Orthorhombic Cu3CS from first principles

Cu3CS was derived from Cu3CSe (Pmmm; itself a randomly generated crystal) by replacing Se by S.

Method
The geometry is from PBE (GPAW, 550 eV cutoff) under symmetry constraints. Values from the machine-learned potential PET-OMAD-S and LDA (VASP) follow a separate relaxation.

Computing times, on virtual CPUs of a shared server
Method | k-points | One run
PBE (GPAW) | 13×10×6 | 2.1 min on 4 CPUs
LDA (VASP) | 13×10×6 | not given
PET-OMAD-S | n/a | under 1 s on 1 CPU
One run is the wall time to compute the 5-atom cell from scratch, at fixed geometry with those k-points, plus any analysis of its bands, orbitals and charges, which differs between methods.

A machine-learned potential finds that this structure, once disturbed, distorts and gains at least 51 meV per atom. The density of states is a broadened average over interpolated bands, and can be 20% or more from the value at the Fermi level itself. The formation energy's elemental references include diamond-cubic C and the S8 molecule.

Properties
Formation energy (eV/atom): PBE gives 0.583, PET-OMAD-S gives 0.531, LDA gives 0.530
Volume per atom (Å³): PBE gives 12.95, PET-OMAD-S gives 12.17, LDA gives 11.80
Bulk modulus (GPa): PET-OMAD-S gives 116
Density of states at E_F (states/eV per atom): PBE gives 0.74, LDA gives 0.62

It has no band gap in PBE.

Stability
At 0 K, PET-OMAD-S finds it unstable, with imaginary vibration in a supercell of 80 atoms (down to 84i cm⁻¹). In PBE it is unstable against its elements.

Structure
The crystal is orthorhombic (Pmmm). Its primitive cell in extended XYZ format, in Å:
5
Lattice="2.6721 0 0 0 3.823 0 0 0 6.3372" pbc="T T T"
C 0 0 3.169
Cu 0 1.911 3.169
Cu 1.336 0 1.64
Cu 1.336 0 4.698
S 1.336 1.911 0